Relaxed crystal structures

Cu2InO4 (C2/m), relaxed in r2SCAN:
{"group": "C2/m", "cell": {"a": 10.34, "b": 2.869, "c": 5.572, "beta": 102.9}, "sites": [["In", "2a", 0, 0, 0], ["Cu", "4i", 0.2116, 0, 0.7293], ["O", "4i", 0.5993, 0, 0.8024], ["O", "4i", 0.8275, 0, 0.7058]]}

InWO4 (P2/c), relaxed in r2SCAN:
{"group": "P2/c", "cell": {"a": 11.087, "b": 5.857, "c": 5.039, "beta": 90.22}, "sites": [["In", "2e", 0, 0.6851, 0.25], ["In", "2f", 0.5, 0.7156, 0.25], ["W", "4g", 0.2225, 0.1791, 0.2414], ["O", "4g", 0.107, 0.3768, 0.101], ["O", "4g", 0.1216, 0.8943, 0.047], ["O", "4g", 0.3048, 0.9089, 0.4349], ["O", "4g", 0.3289, 0.3679, 0.365]]}

Cu3InO6 (R-3), relaxed in r2SCAN:
{"group": "R-3", "cell": {"a": 7.065, "c": 7.703}, "sites": [["In", "3a", 0, 0, 0], ["Cu", "9e", 0.5, 0, 0], ["O", "18f", 0.2522, 0.9546, 0.1191]]}
